Relaxed structures from a DFT study of Mo at the Σ7 (321)[-111] symmetric tilt grain boundary in fcc Rh

They can include metastable forms and reference structures, such as a clean host or a free molecule. Learned potentials proposed many of the starting structures, and made any amorphous part.

A periodic cell (MoRh143), relaxed in r2SCAN with the first 24 atoms held:
144
Lattice="8.7772 -4.1051 0 2.1943 8.2103 0 0 0 24.8754" pbc="T T T"
Rh 4.859 -0.434 0.525
Rh 2.664 3.671 0.525
Rh 9.247 3.671 0.525
Rh 2.851 1.184 0.847
Rh 9.433 1.184 0.847
Rh 7.239 5.289 0.847
Rh 9.316 -1.677 1.377
Rh 7.122 2.428 1.377
Rh 4.928 6.534 1.377
Rh 0.515 -0.152 1.903
Rh 7.097 -0.152 1.903
Rh 4.903 3.953 1.903
Rh 3.806 -0.152 22.973
Rh 1.611 3.953 22.973
Rh 8.194 3.953 22.973
Rh 6.025 -1.676 23.498
Rh 3.831 2.429 23.498
Rh 10.413 2.429 23.498
Rh 8.336 -2.921 24.029
Rh 6.142 1.184 24.029
Rh 3.947 5.289 24.029
Rh 1.568 -0.434 24.351
Rh 8.15 -0.434 24.351
Rh 5.956 3.671 24.351
Rh 7.137 -2.772 2.426
Rh 4.942 1.334 2.422
Rh 2.749 5.44 2.429
Rh 4.931 -1.331 2.947
Rh 2.733 2.775 2.947
Rh 9.317 2.776 2.94
Rh 2.733 0.142 3.407
Rh 9.314 0.139 3.409
Rh 7.121 4.244 3.408
Rh 0.55 1.617 3.936
Rh 7.132 1.613 3.936
Rh 4.942 5.717 3.934
Rh 7.138 -1.026 4.446
Rh 4.941 3.077 4.441
Rh 2.751 7.179 4.439
Rh 4.944 0.435 4.962
Rh 2.746 4.537 4.968
Rh 9.333 4.54 4.966
Rh 9.332 1.899 5.444
Rh 4.945 -2.214 5.465
Rh 2.745 1.894 5.47
Rh 2.741 -0.74 5.948
Rh 9.323 -0.743 5.961
Rh 7.131 3.359 5.952
Rh 0.556 0.721 6.472
Rh 7.141 0.737 6.495
Rh 4.944 4.846 6.49
Rh 7.139 -1.896 6.972
Rh 4.936 2.21 6.974
Rh 2.739 6.31 6.974
Rh 4.929 -0.437 7.459
Rh 2.746 3.67 7.472
Rh 9.329 3.661 7.474
Rh 2.741 1.034 8.001
Rh 9.328 1.015 8.028
Rh 7.138 5.13 7.996
Rh 9.326 -1.591 8.54
Rh 7.137 2.491 8.503
Rh 4.959 6.612 8.491
Rh 0.559 -0.146 9.025
Rh 4.952 3.963 9.034
Rh 7.165 -0.138 9.057
Rh 7.142 -2.766 9.488
Rh 4.976 1.316 9.491
Rh 2.74 5.43 9.497
Rh 4.936 -1.33 10.005
Rh 2.735 2.787 10.008
Rh 9.32 2.753 10.033
Rh 2.775 0.156 10.529
Rh 7.169 4.257 10.535
Mo 9.388 0.125 10.559
Rh 4.955 5.79 11.043
Rh 0.555 1.672 11.056
Rh 7.155 1.678 11.059
Rh 7.022 -1.183 11.577
Rh 4.819 2.912 11.593
Rh 2.633 7.016 11.602
Rh 5.012 0.429 11.911
Rh 2.852 4.548 11.927
Rh 9.408 4.537 11.916
Rh 1.723 0.425 12.965
Rh 8.3 0.44 12.966
Rh 6.102 4.534 12.958
Rh 3.727 -1.191 13.28
Rh 1.517 2.917 13.261
Rh 8.11 2.924 13.291
Rh 6.041 -2.436 13.823
Rh 3.845 1.676 13.813
Rh 1.649 5.785 13.814
Rh 6.053 0.148 14.34
Rh 10.45 4.259 14.34
Rh 3.866 4.251 14.351
Rh 8.217 -1.327 14.861
Rh 6.022 2.771 14.867
Rh 3.833 6.878 14.867
Rh 1.648 1.334 15.379
Rh 8.232 1.333 15.394
Rh 6.04 5.434 15.382
Rh 3.842 -0.142 15.85
Rh 1.65 3.964 15.843
Rh 8.234 3.964 15.852
Rh 6.03 -1.612 16.376
Rh 3.834 2.49 16.377
Rh 10.42 2.492 16.372
Rh 8.222 -3.079 16.88
Rh 6.024 1.025 16.88
Rh 3.833 5.131 16.881
Rh 1.639 -0.433 17.403
Rh 8.22 -0.434 17.404
Rh 6.026 3.671 17.405
Rh 1.637 2.211 17.904
Rh 8.221 2.213 17.908
Rh 6.026 6.315 17.905
Rh 3.841 0.741 18.39
Rh 1.647 4.846 18.389
Rh 8.23 4.847 18.391
Rh 6.025 -0.74 18.927
Rh 3.83 3.364 18.926
Rh 10.414 3.365 18.926
Rh 8.229 -2.21 19.409
Rh 6.034 1.895 19.41
Rh 3.84 6 19.408
Rh 1.646 0.435 19.911
Rh 8.229 0.434 19.911
Rh 6.034 4.54 19.911
Rh 3.839 -1.026 20.436
Rh 1.645 3.08 20.435
Rh 8.228 3.079 20.435
Rh 6.031 -2.492 20.941
Rh 3.836 1.613 20.94
Rh 1.643 5.719 20.939
Rh 6.021 0.141 21.467
Rh 3.826 4.246 21.467
Rh 10.409 4.246 21.467
Rh 8.218 -1.331 21.93
Rh 6.023 2.775 21.93
Rh 3.828 6.88 21.93
Rh 1.648 1.332 22.45
Rh 8.231 1.332 22.45
Rh 6.036 5.437 22.451

A periodic cell (MoRh143), relaxed in r2SCAN with the first 24 atoms held:
144
Lattice="8.7772 -4.1051 0 2.1943 8.2103 0 0 0 24.8754" pbc="T T T"
Rh 4.859 -0.434 0.525
Rh 2.664 3.671 0.525
Rh 9.247 3.671 0.525
Rh 2.851 1.184 0.847
Rh 9.433 1.184 0.847
Rh 7.239 5.289 0.847
Rh 9.316 -1.677 1.377
Rh 7.122 2.428 1.377
Rh 4.928 6.534 1.377
Rh 0.515 -0.152 1.903
Rh 7.097 -0.152 1.903
Rh 4.903 3.953 1.903
Rh 3.806 -0.152 22.973
Rh 1.611 3.953 22.973
Rh 8.194 3.953 22.973
Rh 6.025 -1.676 23.498
Rh 3.831 2.429 23.498
Rh 10.413 2.429 23.498
Rh 8.336 -2.921 24.029
Rh 6.142 1.184 24.029
Rh 3.947 5.289 24.029
Rh 1.568 -0.434 24.351
Rh 8.15 -0.434 24.351
Rh 5.956 3.671 24.351
Rh 7.137 -2.774 2.424
Rh 4.943 1.335 2.42
Rh 2.747 5.438 2.423
Rh 4.93 -1.333 2.945
Rh 2.735 2.777 2.945
Rh 9.317 2.774 2.947
Rh 2.739 0.141 3.406
Rh 9.317 0.142 3.411
Rh 7.122 4.246 3.409
Rh 0.552 1.614 3.937
Rh 7.133 1.615 3.933
Rh 4.938 5.718 3.937
Rh 7.138 -1.03 4.44
Rh 4.939 3.079 4.444
Rh 2.749 7.189 4.427
Rh 4.945 0.434 4.96
Rh 2.747 4.54 4.967
Rh 9.334 4.537 4.969
Rh 4.943 -2.211 5.469
Rh 2.748 1.878 5.455
Rh 9.333 1.894 5.472
Rh 2.741 -0.742 5.95
Rh 9.328 -0.739 5.952
Rh 7.128 3.363 5.954
Rh 0.56 0.739 6.493
Rh 7.128 0.739 6.471
Rh 4.944 4.846 6.485
Rh 7.137 -1.895 6.973
Rh 4.934 2.213 6.97
Rh 2.747 6.31 6.993
Rh 4.951 -0.424 7.466
Rh 2.741 3.682 7.488
Rh 9.326 3.668 7.474
Rh 2.74 1.024 7.998
Rh 9.344 1.031 8.012
Rh 7.132 5.128 8
Rh 9.329 -1.593 8.498
Rh 7.152 2.48 8.499
Rh 4.93 6.589 8.505
Rh 0.566 -0.165 9.048
Rh 7.15 -0.14 9.03
Rh 4.927 3.974 9.027
Rh 7.146 -2.775 9.498
Rh 4.952 1.334 9.489
Mo 2.768 5.45 9.54
Rh 4.94 -1.323 10
Rh 2.738 2.785 9.998
Rh 9.336 2.769 10.009
Rh 2.777 0.139 10.544
Rh 9.374 0.153 10.535
Rh 7.142 4.268 10.545
Rh 4.961 5.784 11.037
Rh 0.555 1.675 11.055
Rh 7.145 1.677 11.051
Rh 6.996 -1.205 11.614
Rh 4.828 2.922 11.582
Rh 2.608 7.008 11.618
Rh 5.015 0.434 11.912
Rh 2.83 4.519 11.942
Rh 9.394 4.531 11.916
Rh 1.735 0.428 12.956
Rh 8.3 0.427 12.955
Rh 6.097 4.535 12.971
Rh 3.729 -1.184 13.29
Rh 1.51 2.903 13.278
Rh 8.103 2.913 13.282
Rh 6.034 -2.437 13.822
Rh 3.849 1.682 13.817
Rh 1.645 5.775 13.823
Rh 6.057 0.147 14.336
Rh 10.452 4.254 14.336
Rh 3.875 4.256 14.367
Rh 8.215 -1.334 14.866
Rh 6.023 2.765 14.871
Rh 3.83 6.879 14.862
Rh 1.65 1.331 15.381
Rh 8.231 1.327 15.383
Rh 6.039 5.436 15.389
Rh 1.651 3.96 15.847
Rh 8.236 3.961 15.847
Rh 3.846 -0.139 15.852
Rh 6.029 -1.616 16.375
Rh 3.835 2.49 16.379
Rh 10.419 2.49 16.374
Rh 8.223 -3.081 16.881
Rh 6.027 1.022 16.881
Rh 3.832 5.131 16.884
Rh 1.638 -0.435 17.403
Rh 8.221 -0.436 17.405
Rh 6.028 3.669 17.406
Rh 1.637 2.208 17.907
Rh 8.221 2.208 17.905
Rh 6.026 6.315 17.908
Rh 3.841 0.739 18.39
Rh 1.647 4.845 18.391
Rh 8.23 4.844 18.389
Rh 6.025 -0.742 18.926
Rh 3.83 3.364 18.928
Rh 10.414 3.364 18.926
Rh 8.228 -2.212 19.41
Rh 6.034 1.893 19.41
Rh 3.84 6 19.411
Rh 1.646 0.433 19.911
Rh 8.228 0.433 19.911
Rh 6.035 4.539 19.912
Rh 3.839 -1.027 20.437
Rh 1.645 3.079 20.436
Rh 8.228 3.078 20.434
Rh 6.031 -2.493 20.941
Rh 3.836 1.613 20.941
Rh 1.642 5.718 20.94
Rh 6.021 0.14 21.467
Rh 3.826 4.246 21.467
Rh 10.409 4.245 21.467
Rh 8.217 -1.332 21.93
Rh 6.023 2.774 21.93
Rh 3.828 6.88 21.931
Rh 1.648 1.332 22.451
Rh 8.231 1.331 22.451
Rh 6.036 5.436 22.451

A periodic cell (MoRh143), relaxed in r2SCAN with the first 24 atoms held:
144
Lattice="8.7772 -4.1051 0 2.1943 8.2103 0 0 0 24.8754" pbc="T T T"
Rh 4.859 -0.434 0.525
Rh 2.664 3.671 0.525
Rh 9.247 3.671 0.525
Rh 2.851 1.184 0.847
Rh 9.433 1.184 0.847
Rh 7.239 5.289 0.847
Rh 9.316 -1.677 1.377
Rh 7.122 2.428 1.377
Rh 4.928 6.534 1.377
Rh 0.515 -0.152 1.903
Rh 7.097 -0.152 1.903
Rh 4.903 3.953 1.903
Rh 3.806 -0.152 22.973
Rh 1.611 3.953 22.973
Rh 8.194 3.953 22.973
Rh 6.025 -1.676 23.498
Rh 3.831 2.429 23.498
Rh 10.413 2.429 23.498
Rh 8.336 -2.921 24.029
Rh 6.142 1.184 24.029
Rh 3.947 5.289 24.029
Rh 1.568 -0.434 24.351
Rh 8.15 -0.434 24.351
Rh 5.956 3.671 24.351
Rh 7.135 -2.772 2.423
Rh 4.943 1.334 2.421
Rh 2.748 5.441 2.421
Rh 4.927 -1.329 2.945
Rh 2.735 2.776 2.944
Rh 9.318 2.775 2.947
Rh 2.733 0.144 3.413
Rh 9.316 0.144 3.406
Rh 7.121 4.247 3.405
Rh 0.55 1.616 3.933
Rh 7.135 1.615 3.934
Rh 4.938 5.722 3.935
Rh 7.136 -1.025 4.438
Rh 4.942 3.081 4.438
Rh 2.746 7.184 4.444
Rh 4.946 0.434 4.963
Rh 2.748 4.544 4.962
Rh 9.331 4.542 4.962
Rh 4.943 -2.211 5.464
Rh 2.754 1.895 5.464
Rh 9.334 1.897 5.472
Rh 9.324 -0.737 5.949
Rh 7.131 3.366 5.946
Rh 2.739 -0.742 5.952
Rh 0.558 0.748 6.473
Rh 7.143 0.741 6.485
Rh 4.942 4.846 6.487
Rh 7.133 -1.893 6.966
Rh 4.936 2.212 6.965
Rh 2.741 6.318 6.982
Rh 4.936 -0.436 7.471
Rh 2.738 3.658 7.46
Rh 9.33 3.672 7.473
Rh 2.742 1.022 7.993
Rh 9.333 1.034 8.003
Rh 7.134 5.131 7.995
Rh 9.332 -1.607 8.499
Rh 7.126 2.492 8.486
Rh 4.94 6.597 8.502
Rh 7.151 -0.137 9.025
Rh 4.946 3.971 9.026
Rh 0.575 -0.13 9.057
Rh 7.146 -2.769 9.486
Rh 4.961 1.338 9.48
Rh 2.764 5.469 9.524
Rh 4.933 -1.331 10.014
Rh 2.748 2.774 10
Rh 9.362 2.785 10.039
Rh 2.775 0.154 10.53
Rh 7.177 4.251 10.523
Rh 9.369 0.163 10.551
Rh 0.557 1.694 11.046
Rh 7.158 1.676 11.05
Rh 4.936 5.806 11.059
Rh 7.029 -1.162 11.579
Rh 4.86 2.924 11.567
Mo 2.575 6.956 11.683
Rh 5.018 0.44 11.904
Rh 2.833 4.497 11.93
Rh 9.391 4.559 11.905
Rh 1.711 0.409 12.929
Rh 8.292 0.438 12.97
Rh 6.11 4.544 12.957
Rh 3.737 -1.177 13.282
Rh 1.508 2.913 13.307
Rh 8.12 2.928 13.29
Rh 6.041 -2.425 13.822
Rh 3.853 1.681 13.804
Rh 1.65 5.771 13.81
Rh 6.057 0.151 14.336
Rh 3.865 4.25 14.347
Rh 10.445 4.25 14.321
Rh 8.213 -1.332 14.878
Rh 6.026 2.773 14.857
Rh 3.83 6.875 14.859
Rh 1.648 1.323 15.377
Rh 8.23 1.326 15.39
Rh 6.036 5.435 15.381
Rh 3.842 -0.142 15.845
Rh 8.231 3.961 15.846
Rh 1.648 3.946 15.867
Rh 6.028 -1.615 16.379
Rh 3.835 2.487 16.371
Rh 10.417 2.486 16.371
Rh 8.222 -3.087 16.88
Rh 6.025 1.024 16.881
Rh 3.83 5.127 16.881
Rh 1.635 -0.44 17.401
Rh 8.219 -0.438 17.409
Rh 6.025 3.669 17.402
Rh 1.637 2.201 17.91
Rh 8.221 2.209 17.904
Rh 6.024 6.314 17.905
Rh 3.842 0.737 18.387
Rh 1.646 4.844 18.393
Rh 8.228 4.843 18.388
Rh 6.024 -0.744 18.926
Rh 3.831 3.362 18.924
Rh 10.414 3.362 18.925
Rh 8.227 -2.214 19.411
Rh 6.033 1.893 19.409
Rh 3.839 5.997 19.411
Rh 1.646 0.433 19.909
Rh 8.227 0.434 19.912
Rh 6.034 4.538 19.91
Rh 3.837 -1.027 20.435
Rh 1.644 3.077 20.434
Rh 8.227 3.078 20.435
Rh 6.029 -2.493 20.941
Rh 3.837 1.612 20.94
Rh 1.641 5.717 20.942
Rh 6.02 0.14 21.467
Rh 3.826 4.245 21.468
Rh 10.408 4.245 21.467
Rh 8.216 -1.331 21.929
Rh 6.022 2.774 21.93
Rh 3.828 6.879 21.93
Rh 1.648 1.33 22.45
Rh 6.036 5.436 22.45
Rh 8.23 1.332 22.451

A periodic cell (MoRh143), relaxed in r2SCAN with the first 24 atoms held:
144
Lattice="8.7772 -4.1051 0 2.1943 8.2103 0 0 0 24.8754" pbc="T T T"
Rh 4.859 -0.434 0.525
Rh 2.664 3.671 0.525
Rh 9.247 3.671 0.525
Rh 2.851 1.184 0.847
Rh 9.433 1.184 0.847
Rh 7.239 5.289 0.847
Rh 9.316 -1.677 1.377
Rh 7.122 2.428 1.377
Rh 4.928 6.534 1.377
Rh 0.515 -0.152 1.903
Rh 7.097 -0.152 1.903
Rh 4.903 3.953 1.903
Rh 3.806 -0.152 22.973
Rh 1.611 3.953 22.973
Rh 8.194 3.953 22.973
Rh 6.025 -1.676 23.498
Rh 3.831 2.429 23.498
Rh 10.413 2.429 23.498
Rh 8.336 -2.921 24.029
Rh 6.142 1.184 24.029
Rh 3.947 5.289 24.029
Rh 1.568 -0.434 24.351
Rh 8.15 -0.434 24.351
Rh 5.956 3.671 24.351
Rh 7.136 -2.77 2.422
Rh 4.941 1.332 2.425
Rh 2.748 5.435 2.422
Rh 4.93 -1.33 2.949
Rh 2.734 2.773 2.947
Rh 9.326 2.772 2.945
Rh 2.732 0.142 3.406
Rh 9.313 0.138 3.411
Rh 7.12 4.245 3.406
Rh 0.546 1.613 3.939
Rh 7.137 1.621 3.912
Rh 4.94 5.716 3.936
Rh 7.133 -1.025 4.446
Rh 4.941 3.075 4.445
Rh 2.744 7.181 4.438
Rh 4.94 0.434 4.967
Rh 2.746 4.539 4.971
Rh 9.326 4.523 4.952
Rh 4.944 -2.212 5.466
Rh 2.746 1.893 5.472
Rh 9.328 1.889 5.472
Rh 2.726 -0.744 5.938
Rh 9.321 -0.742 5.951
Rh 7.129 3.361 5.952
Rh 0.551 0.74 6.489
Rh 7.135 0.735 6.508
Rh 4.948 4.845 6.493
Rh 7.127 -1.884 6.98
Rh 4.932 2.21 6.975
Rh 2.755 6.326 6.967
Rh 4.955 -0.433 7.484
Rh 2.736 3.666 7.479
Rh 9.319 3.667 7.475
Rh 2.757 1.014 7.997
Rh 9.307 1.017 8.008
Rh 7.126 5.146 7.996
Rh 9.306 -1.61 8.505
Rh 7.13 2.483 8.508
Rh 4.938 6.598 8.504
Rh 0.557 -0.143 9.029
Mo 7.14 -0.14 9.025
Rh 4.944 3.963 9.037
Rh 7.131 -2.766 9.484
Rh 4.96 1.313 9.496
Rh 2.746 5.437 9.493
Rh 4.943 -1.327 10.007
Rh 2.72 2.787 10.015
Rh 9.315 2.757 10.036
Rh 2.775 0.149 10.535
Rh 9.335 0.141 10.536
Rh 7.165 4.255 10.54
Rh 7.128 1.649 11.043
Rh 0.566 1.668 11.063
Rh 4.935 5.771 11.067
Rh 7.079 -1.141 11.558
Rh 4.816 2.909 11.599
Rh 2.63 7.028 11.592
Rh 5.015 0.422 11.925
Rh 2.835 4.544 11.929
Rh 9.404 4.557 11.91
Rh 1.734 0.429 12.965
Rh 8.321 0.449 12.981
Rh 6.116 4.527 12.958
Rh 3.726 -1.199 13.282
Rh 1.538 2.919 13.278
Rh 8.145 2.943 13.308
Rh 6.039 -2.44 13.825
Rh 3.853 1.677 13.823
Rh 1.664 5.785 13.825
Rh 6.073 0.15 14.339
Rh 3.877 4.254 14.344
Rh 10.46 4.262 14.336
Rh 8.225 -1.331 14.864
Rh 6.036 2.77 14.863
Rh 3.84 6.879 14.869
Rh 1.657 1.331 15.385
Rh 8.243 1.331 15.394
Rh 6.043 5.434 15.386
Rh 3.855 -0.142 15.848
Rh 1.661 3.963 15.847
Rh 8.242 3.965 15.854
Rh 6.037 -1.613 16.374
Rh 3.845 2.492 16.376
Rh 10.428 2.494 16.378
Rh 8.23 -3.078 16.88
Rh 6.034 1.025 16.88
Rh 3.84 5.129 16.881
Rh 1.645 -0.434 17.406
Rh 8.227 -0.435 17.407
Rh 6.033 3.67 17.406
Rh 1.644 2.211 17.906
Rh 8.227 2.213 17.908
Rh 6.033 6.315 17.906
Rh 3.847 0.74 18.39
Rh 1.652 4.845 18.39
Rh 8.236 4.846 18.389
Rh 6.03 -0.741 18.927
Rh 3.836 3.364 18.926
Rh 10.42 3.365 18.927
Rh 8.233 -2.211 19.41
Rh 6.039 1.894 19.411
Rh 3.845 5.999 19.41
Rh 1.65 0.434 19.912
Rh 8.232 0.434 19.912
Rh 6.039 4.54 19.912
Rh 3.843 -1.026 20.436
Rh 1.648 3.079 20.435
Rh 8.232 3.08 20.436
Rh 6.034 -2.492 20.942
Rh 3.839 1.613 20.941
Rh 1.645 5.718 20.94
Rh 6.023 0.141 21.468
Rh 3.829 4.246 21.468
Rh 10.412 4.246 21.468
Rh 8.22 -1.331 21.93
Rh 6.025 2.775 21.93
Rh 3.83 6.88 21.93
Rh 8.232 1.331 22.45
Rh 1.649 1.332 22.452
Rh 6.038 5.437 22.451

A periodic cell (MoRh143), relaxed in r2SCAN with the first 24 atoms held:
144
Lattice="8.7772 -4.1051 0 2.1943 8.2103 0 0 0 24.8754" pbc="T T T"
Rh 4.859 -0.434 0.525
Rh 2.664 3.671 0.525
Rh 9.247 3.671 0.525
Rh 2.851 1.184 0.847
Rh 9.433 1.184 0.847
Rh 7.239 5.289 0.847
Rh 9.316 -1.677 1.377
Rh 7.122 2.428 1.377
Rh 4.928 6.534 1.377
Rh 0.515 -0.152 1.903
Rh 7.097 -0.152 1.903
Rh 4.903 3.953 1.903
Rh 3.806 -0.152 22.973
Rh 1.611 3.953 22.973
Rh 8.194 3.953 22.973
Rh 6.025 -1.676 23.498
Rh 3.831 2.429 23.498
Rh 10.413 2.429 23.498
Rh 8.336 -2.921 24.029
Rh 6.142 1.184 24.029
Rh 3.947 5.289 24.029
Rh 1.568 -0.434 24.351
Rh 8.15 -0.434 24.351
Rh 5.956 3.671 24.351
Rh 7.138 -2.774 2.423
Rh 4.942 1.332 2.425
Rh 2.747 5.439 2.418
Rh 4.931 -1.332 2.946
Rh 2.736 2.769 2.947
Rh 9.318 2.772 2.947
Rh 2.733 0.14 3.407
Rh 9.315 0.137 3.408
Rh 7.122 4.242 3.408
Rh 0.553 1.613 3.939
Rh 7.134 1.611 3.937
Rh 4.944 5.716 3.937
Rh 7.138 -1.029 4.439
Rh 4.939 3.076 4.446
Rh 2.748 7.18 4.441
Rh 2.751 4.546 4.937
Rh 4.942 0.431 4.968
Rh 9.334 4.533 4.964
Rh 4.944 -2.217 5.464
Rh 2.749 1.896 5.474
Rh 9.336 1.885 5.469
Rh 2.74 -0.757 5.94
Rh 9.328 -0.746 5.957
Rh 7.128 3.358 5.953
Rh 0.56 0.735 6.486
Rh 7.143 0.734 6.494
Rh 4.942 4.835 6.493
Rh 7.12 -1.904 6.958
Rh 4.94 2.198 6.972
Rh 2.746 6.304 6.974
Rh 4.936 -0.442 7.47
Rh 2.746 3.65 7.516
Rh 9.331 3.663 7.474
Rh 2.744 1.035 8.012
Rh 9.33 1.023 7.999
Rh 7.15 5.138 7.991
Rh 9.346 -1.611 8.515
Rh 7.134 2.485 8.507
Rh 4.944 6.595 8.502
Rh 7.165 -0.156 9.029
Rh 0.562 -0.132 9.024
Rh 4.941 3.946 9.027
Rh 7.149 -2.779 9.493
Rh 4.938 1.324 9.497
Rh 2.764 5.417 9.5
Rh 4.94 -1.335 10.006
Mo 2.746 2.79 10.045
Rh 9.322 2.769 10.01
Rh 9.373 0.148 10.541
Rh 2.771 0.167 10.546
Rh 7.167 4.251 10.536
Rh 4.963 5.751 11.047
Rh 0.587 1.675 11.057
Rh 7.132 1.68 11.063
Rh 7.028 -1.202 11.59
Rh 4.819 2.893 11.585
Rh 2.643 7.042 11.571
Rh 5.021 0.416 11.916
Rh 9.402 4.518 11.919
Rh 2.861 4.558 11.935
Rh 1.722 0.428 12.979
Rh 8.304 0.432 12.958
Rh 6.107 4.545 12.966
Rh 3.72 -1.186 13.284
Rh 1.538 2.923 13.279
Rh 8.102 2.916 13.281
Rh 6.04 -2.428 13.814
Rh 3.847 1.671 13.82
Rh 1.64 5.787 13.82
Rh 6.062 0.15 14.338
Rh 3.868 4.255 14.347
Rh 10.448 4.259 14.344
Rh 8.221 -1.331 14.86
Rh 6.02 2.775 14.866
Rh 3.826 6.875 14.867
Rh 1.648 1.334 15.387
Rh 8.225 1.333 15.382
Rh 6.037 5.439 15.386
Rh 3.846 -0.14 15.85
Rh 1.65 3.967 15.846
Rh 8.233 3.965 15.848
Rh 6.03 -1.612 16.373
Rh 3.834 2.49 16.377
Rh 10.417 2.492 16.375
Rh 8.221 -3.077 16.88
Rh 6.027 1.026 16.881
Rh 3.832 5.13 16.882
Rh 1.637 -0.433 17.405
Rh 8.221 -0.434 17.402
Rh 6.026 3.672 17.405
Rh 1.637 2.212 17.907
Rh 8.22 2.211 17.904
Rh 6.027 6.316 17.906
Rh 3.84 0.741 18.39
Rh 1.647 4.847 18.39
Rh 8.23 4.846 18.389
Rh 6.025 -0.74 18.925
Rh 3.83 3.365 18.927
Rh 10.413 3.365 18.925
Rh 8.228 -2.21 19.41
Rh 6.034 1.895 19.41
Rh 3.84 6 19.41
Rh 1.645 0.435 19.911
Rh 8.228 0.435 19.91
Rh 6.034 4.54 19.912
Rh 3.839 -1.025 20.435
Rh 1.645 3.08 20.436
Rh 8.228 3.08 20.434
Rh 6.03 -2.492 20.94
Rh 3.836 1.613 20.94
Rh 1.642 5.719 20.94
Rh 6.021 0.141 21.467
Rh 3.826 4.246 21.468
Rh 10.409 4.246 21.467
Rh 8.217 -1.33 21.93
Rh 6.023 2.775 21.93
Rh 3.828 6.88 21.93
Rh 8.231 1.332 22.45
Rh 1.648 1.332 22.451
Rh 6.036 5.437 22.451

A periodic cell (MoRh143), relaxed in r2SCAN with the first 24 atoms held:
144
Lattice="8.7772 -4.1051 0 2.1943 8.2103 0 0 0 24.8754" pbc="T T T"
Rh 4.859 -0.434 0.525
Rh 2.664 3.671 0.525
Rh 9.247 3.671 0.525
Rh 2.851 1.184 0.847
Rh 9.433 1.184 0.847
Rh 7.239 5.289 0.847
Rh 9.316 -1.677 1.377
Rh 7.122 2.428 1.377
Rh 4.928 6.534 1.377
Rh 0.515 -0.152 1.903
Rh 7.097 -0.152 1.903
Rh 4.903 3.953 1.903
Rh 3.806 -0.152 22.973
Rh 1.611 3.953 22.973
Rh 8.194 3.953 22.973
Rh 6.025 -1.676 23.498
Rh 3.831 2.429 23.498
Rh 10.413 2.429 23.498
Rh 8.336 -2.921 24.029
Rh 6.142 1.184 24.029
Rh 3.947 5.289 24.029
Rh 1.568 -0.434 24.351
Rh 8.15 -0.434 24.351
Rh 5.956 3.671 24.351
Rh 7.135 -2.773 2.423
Rh 4.942 1.334 2.422
Rh 2.748 5.436 2.425
Rh 4.928 -1.331 2.944
Rh 2.733 2.775 2.944
Rh 9.314 2.773 2.944
Rh 2.733 0.142 3.405
Rh 9.313 0.14 3.408
Rh 7.118 4.247 3.407
Rh 0.548 1.614 3.934
Rh 7.13 1.615 3.934
Rh 4.938 5.722 3.94
Rh 7.134 -1.027 4.441
Rh 4.938 3.079 4.441
Rh 2.744 7.184 4.437
Rh 4.94 0.436 4.961
Rh 2.744 4.537 4.964
Rh 9.328 4.538 4.963
Rh 4.941 -2.213 5.464
Rh 2.745 1.896 5.463
Rh 9.327 1.892 5.465
Rh 7.125 3.363 5.948
Rh 2.743 -0.74 5.95
Rh 9.321 -0.741 5.954
Rh 0.552 0.74 6.482
Rh 7.136 0.74 6.483
Rh 4.939 4.844 6.489
Rh 2.742 6.32 6.946
Rh 7.128 -1.9 6.966
Rh 4.929 2.21 6.973
Rh 4.931 -0.438 7.465
Rh 2.735 3.666 7.476
Rh 9.323 3.664 7.471
Rh 2.738 1.009 7.981
Rh 9.32 1.02 8.002
Rh 7.128 5.128 7.997
Rh 9.329 -1.614 8.505
Rh 7.127 2.487 8.502
Rh 4.935 6.593 8.504
Rh 0.564 -0.147 9.023
Rh 7.123 -0.148 9.003
Rh 4.944 3.961 9.022
Rh 7.142 -2.777 9.489
Rh 4.937 1.337 9.495
Rh 2.742 5.43 9.507
Rh 4.946 -1.32 10.006
Rh 2.728 2.787 10.048
Rh 9.322 2.771 10.008
Rh 2.776 0.147 10.536
Rh 7.164 4.251 10.536
Rh 9.372 0.153 10.571
Rh 0.551 1.666 11.047
Rh 7.162 1.652 11.05
Rh 4.941 5.758 11.065
Rh 7.03 -1.177 11.585
Rh 4.824 2.945 11.596
Rh 2.621 7.012 11.587
Rh 5.022 0.442 11.906
Rh 9.395 4.543 11.911
Mo 2.841 4.556 11.944
Rh 1.73 0.424 12.955
Rh 8.298 0.443 12.976
Rh 6.133 4.551 12.971
Rh 1.526 2.926 13.238
Rh 3.743 -1.175 13.289
Rh 8.124 2.925 13.295
Rh 6.056 -2.424 13.821
Rh 3.849 1.665 13.816
Rh 1.656 5.778 13.801
Rh 6.064 0.157 14.335
Rh 3.892 4.251 14.335
Rh 10.46 4.258 14.329
Rh 8.218 -1.319 14.886
Rh 6.032 2.774 14.868
Rh 3.837 6.881 14.863
Rh 1.652 1.332 15.378
Rh 8.237 1.328 15.397
Rh 6.045 5.44 15.389
Rh 3.851 -0.138 15.85
Rh 1.662 3.96 15.848
Rh 8.243 3.963 15.848
Rh 6.035 -1.61 16.379
Rh 3.837 2.484 16.378
Rh 10.428 2.494 16.384
Rh 8.227 -3.08 16.877
Rh 6.031 1.027 16.883
Rh 3.836 5.133 16.882
Rh 1.644 -0.434 17.403
Rh 8.228 -0.432 17.41
Rh 6.03 3.671 17.405
Rh 1.643 2.21 17.905
Rh 8.226 2.213 17.91
Rh 6.034 6.317 17.906
Rh 3.846 0.74 18.393
Rh 1.652 4.846 18.389
Rh 8.234 4.846 18.39
Rh 6.031 -0.74 18.929
Rh 3.835 3.366 18.926
Rh 10.418 3.366 18.928
Rh 8.232 -2.211 19.41
Rh 6.038 1.896 19.412
Rh 3.843 6.003 19.41
Rh 1.649 0.436 19.911
Rh 8.232 0.435 19.913
Rh 6.037 4.541 19.911
Rh 3.842 -1.024 20.435
Rh 1.648 3.08 20.436
Rh 8.229 3.081 20.437
Rh 6.032 -2.491 20.942
Rh 3.839 1.614 20.942
Rh 1.644 5.718 20.94
Rh 6.023 0.142 21.468
Rh 3.828 4.247 21.467
Rh 10.411 4.245 21.466
Rh 8.219 -1.331 21.93
Rh 6.025 2.776 21.93
Rh 3.83 6.88 21.929
Rh 1.649 1.332 22.451
Rh 8.233 1.332 22.452
Rh 6.038 5.438 22.451
